Relaxed structures: Li2MgCoN2

In Li2MgCoN2, a fraction x of the Mg atoms was replaced by Cd. Every composition used one cell of 12 atoms with 2 of these sites, and the atoms and the lattice relaxed.

Li2MgCoN2 (R3m), spin-polarized, not the ground state, relaxed in r2SCAN (our DFT code):
{"group": "R3m", "cell": {"a": 3.463, "c": 16.846}, "sites": [["Co", "3a", 0, 0, 0.2536], ["Li", "3a", 0, 0, 0.5099], ["Li", "3a", 0, 0, 0.9985], ["Mg", "3a", 0, 0, 0.7564], ["N", "3a", 0, 0, 0.1319], ["N", "3a", 0, 0, 0.6295]]}

Li2MgCoN2 (started in R3m), spin-polarized, not the ground state, relaxed in SOGGA (VASP):
{"group": "Cm", "cell": {"a": 5.848, "b": 3.378, "c": 5.947, "beta": 109.14}, "sites": [["Co", "2a", 0.2437, 0.5, 0.2312], ["Li", "2a", 0.0014, 0, 0.0041], ["Li", "2a", 0.4905, 0, 0.4718], ["Mg", "2a", 0.2429, 0, 0.7285], ["N", "2a", 0.3675, 0.5, 0.6023], ["N", "2a", 0.3744, 0, 0.1231]]}

Li2MgCoN2 (started in R3m), spin-polarized, not the ground state, relaxed in AM05 (VASP):
{"group": "Cm", "cell": {"a": 5.862, "b": 3.387, "c": 5.972, "beta": 109.11}, "sites": [["Co", "2a", 0.2566, 0, 0.7698], ["Li", "2a", 0.0095, 0.5, 0.5285], ["Li", "2a", 0.4985, 0.5, 0.9956], ["Mg", "2a", 0.2573, 0.5, 0.272], ["N", "2a", 0.1254, 0.5, 0.8762], ["N", "2a", 0.1323, 0, 0.3971]]}

Li2MgCoN2 (R3m), spin-polarized, not the ground state, relaxed in r2SCAN+rVV10 (our DFT code):
{"group": "R3m", "cell": {"a": 3.455, "c": 16.809}, "sites": [["Co", "3a", 0, 0, 0.2536], ["Li", "3a", 0, 0, 0.5098], ["Li", "3a", 0, 0, 0.9986], ["Mg", "3a", 0, 0, 0.7564], ["N", "3a", 0, 0, 0.1319], ["N", "3a", 0, 0, 0.6294]]}

Li2MgCoN2 (R3m), spin-polarized, not the ground state, relaxed in HSE06 (our DFT code):
{"group": "R3m", "cell": {"a": 3.469, "c": 16.906}, "sites": [["Co", "3a", 0, 0, 0.7463], ["Li", "3a", 0, 0, 0.4911], ["Li", "3a", 0, 0, 0.9999], ["Mg", "3a", 0, 0, 0.2439], ["N", "3a", 0, 0, 0.3703], ["N", "3a", 0, 0, 0.8687]]}

Li2MgCoN2 (started in R3m), spin-polarized, not the ground state, relaxed in LDA (SIESTA):
{"group": "Cm", "cell": {"a": 5.777, "b": 3.333, "c": 5.932, "beta": 108.94}, "sites": [["Co", "2a", 0.2434, 0.5, 0.2302], ["Li", "2a", 0.002, 0, 0.0061], ["Li", "2a", 0.4903, 0, 0.471], ["Mg", "2a", 0.243, 0, 0.7293], ["N", "2a", 0.3666, 0.5, 0.5999], ["N", "2a", 0.3749, 0, 0.1244]]}

Li4MgCdCo2N4 (Pm), spin-polarized, not the ground state, relaxed in PBEsol (our DFT code) (doubtful: it relaxed to a cell whose proportions differ from the given one's by over 8%):
{"group": "Pm", "cell": {"a": 5.933, "b": 3.408, "c": 6.185, "beta": 108.49}, "sites": [["Cd", "1a", 0.2371, 0, 0.7397], ["Co", "1a", 0.7349, 0, 0.2355], ["Co", "1b", 0.2573, 0.5, 0.2321], ["Li", "1a", 0.0032, 0, 0.0292], ["Li", "1a", 0.4869, 0, 0.4771], ["Li", "1b", 0.5103, 0.5, 0.0098], ["Li", "1b", 0.9922, 0.5, 0.4566], ["Mg", "1b", 0.7477, 0.5, 0.7246], ["N", "1a", 0.3797, 0, 0.1422], ["N", "1a", 0.8458, 0, 0.5813], ["N", "1b", 0.375, 0.5, 0.5775], ["N", "1b", 0.8703, 0.5, 0.1161]]}

Li4MgCdCo2N4 (Pm), spin-polarized, not the ground state, relaxed in SOGGA (VASP):
{"group": "Pm", "cell": {"a": 5.901, "b": 3.407, "c": 6.187, "beta": 108.55}, "sites": [["Cd", "1a", 0.242, 0, 0.7414], ["Co", "1a", 0.7392, 0, 0.2366], ["Co", "1b", 0.2502, 0.5, 0.2306], ["Li", "1a", 0.0016, 0, 0.0221], ["Li", "1a", 0.4865, 0, 0.474], ["Li", "1b", 0.5107, 0.5, 0.0158], ["Li", "1b", 0.9928, 0.5, 0.4609], ["Mg", "1b", 0.7455, 0.5, 0.7245], ["N", "1a", 0.3795, 0, 0.1418], ["N", "1a", 0.8467, 0, 0.5829], ["N", "1b", 0.3733, 0.5, 0.5733], ["N", "1b", 0.8726, 0.5, 0.1178]]}

Li4MgCdCo2N4 (Pm), spin-polarized, not the ground state, relaxed in r2SCAN+rVV10 (our DFT code):
{"group": "Pm", "cell": {"a": 6.078, "b": 3.496, "c": 6.114, "beta": 109.22}, "sites": [["Cd", "1a", 0.2416, 0, 0.7355], ["Co", "1a", 0.7441, 0, 0.24], ["Co", "1b", 0.249, 0.5, 0.2389], ["Li", "1a", 0.0015, 0, 0.0144], ["Li", "1a", 0.4909, 0, 0.4738], ["Li", "1b", 0.5071, 0.5, 0.0133], ["Li", "1b", 0.9873, 0.5, 0.4626], ["Mg", "1b", 0.745, 0.5, 0.7297], ["N", "1a", 0.3774, 0, 0.1299], ["N", "1a", 0.8479, 0, 0.5923], ["N", "1b", 0.3804, 0.5, 0.5831], ["N", "1b", 0.8684, 0.5, 0.1082]]}

Li4MgCdCo2N4 (Pm), spin-polarized, not the ground state, relaxed in HSE06 (our DFT code):
{"group": "Pm", "cell": {"a": 6.107, "b": 3.515, "c": 6.134, "beta": 109.26}, "sites": [["Cd", "1a", 0.2424, 0, 0.735], ["Co", "1a", 0.7444, 0, 0.24], ["Co", "1b", 0.2486, 0.5, 0.2391], ["Li", "1a", 0.4918, 0, 0.4753], ["Li", "1a", 0.9994, 0, 0.0088], ["Li", "1b", 0.5056, 0.5, 0.0086], ["Li", "1b", 0.9877, 0.5, 0.4659], ["Mg", "1b", 0.7444, 0.5, 0.7301], ["N", "1a", 0.3769, 0, 0.1277], ["N", "1a", 0.8498, 0, 0.5955], ["N", "1b", 0.3809, 0.5, 0.5874], ["N", "1b", 0.8686, 0.5, 0.1084]]}

Li4MgCdCo2N4 (Pm), spin-polarized, not the ground state, relaxed in LDA (SIESTA):
{"group": "Pm", "cell": {"a": 5.813, "b": 3.357, "c": 6.166, "beta": 108.34}, "sites": [["Cd", "1a", 0.245, 0, 0.7433], ["Co", "1a", 0.7409, 0, 0.2336], ["Co", "1b", 0.2468, 0.5, 0.2301], ["Li", "1a", 0.0037, 0, 0.0213], ["Li", "1a", 0.4868, 0, 0.4706], ["Li", "1b", 0.5098, 0.5, 0.0213], ["Li", "1b", 0.9916, 0.5, 0.4626], ["Mg", "1b", 0.7442, 0.5, 0.7258], ["N", "1a", 0.3795, 0, 0.1411], ["N", "1a", 0.8476, 0, 0.5815], ["N", "1b", 0.371, 0.5, 0.5698], ["N", "1b", 0.8738, 0.5, 0.121]]}

Li2CdCoN2 (Cm), relaxed in r2SCAN (our DFT code) (doubtful: a missing or small moment may come from starting with too little spin, or none):
{"group": "Cm", "cell": {"a": 5.482, "b": 3.175, "c": 7.961, "beta": 103.3}, "sites": [["Cd", "2a", 0.2642, 0.5, 0.2928], ["Co", "2a", 0.2444, 0, 0.7343], ["Li", "2a", 0.0141, 0.5, 0.5408], ["Li", "2a", 0.4869, 0.5, 0.9619], ["N", "2a", 0.1036, 0.5, 0.8099], ["N", "2a", 0.1666, 0, 0.4993]]}

Li2CdCoN2 (Cm), relaxed in PBEsol (our DFT code) (doubtful: a reported test of magnetic order or of stability may not show what is said of it):
{"group": "Cm", "cell": {"a": 5.449, "b": 3.156, "c": 7.881, "beta": 103.39}, "sites": [["Cd", "2a", 0.2634, 0.5, 0.2907], ["Co", "2a", 0.2449, 0, 0.7361], ["Li", "2a", 0.0139, 0.5, 0.5402], ["Li", "2a", 0.4882, 0.5, 0.9654], ["N", "2a", 0.1037, 0.5, 0.8101], ["N", "2a", 0.1656, 0, 0.4967]]}

Li2CdCoN2 (Cm), relaxed in r2SCAN+rVV10 (our DFT code) (doubtful: a missing or small moment may come from starting with too little spin, or none):
{"group": "Cm", "cell": {"a": 5.461, "b": 3.163, "c": 7.911, "beta": 103.34}, "sites": [["Cd", "2a", 0.2636, 0.5, 0.2911], ["Co", "2a", 0.2446, 0, 0.7348], ["Li", "2a", 0.0139, 0.5, 0.5402], ["Li", "2a", 0.4877, 0.5, 0.9641], ["N", "2a", 0.1039, 0.5, 0.8109], ["N", "2a", 0.1661, 0, 0.4981]]}

Li2CdCoN2 (Cm), relaxed in HSE06 (our DFT code) (doubtful: a missing or small moment may come from starting with too little spin, or none):
{"group": "Cm", "cell": {"a": 5.469, "b": 3.161, "c": 8.0, "beta": 103.24}, "sites": [["Cd", "2a", 0.2352, 0, 0.7052], ["Co", "2a", 0.2558, 0.5, 0.2678], ["Li", "2a", 0.0139, 0, 0.0419], ["Li", "2a", 0.4864, 0, 0.4593], ["N", "2a", 0.3332, 0.5, 0.4988], ["N", "2a", 0.3958, 0, 0.188]]}
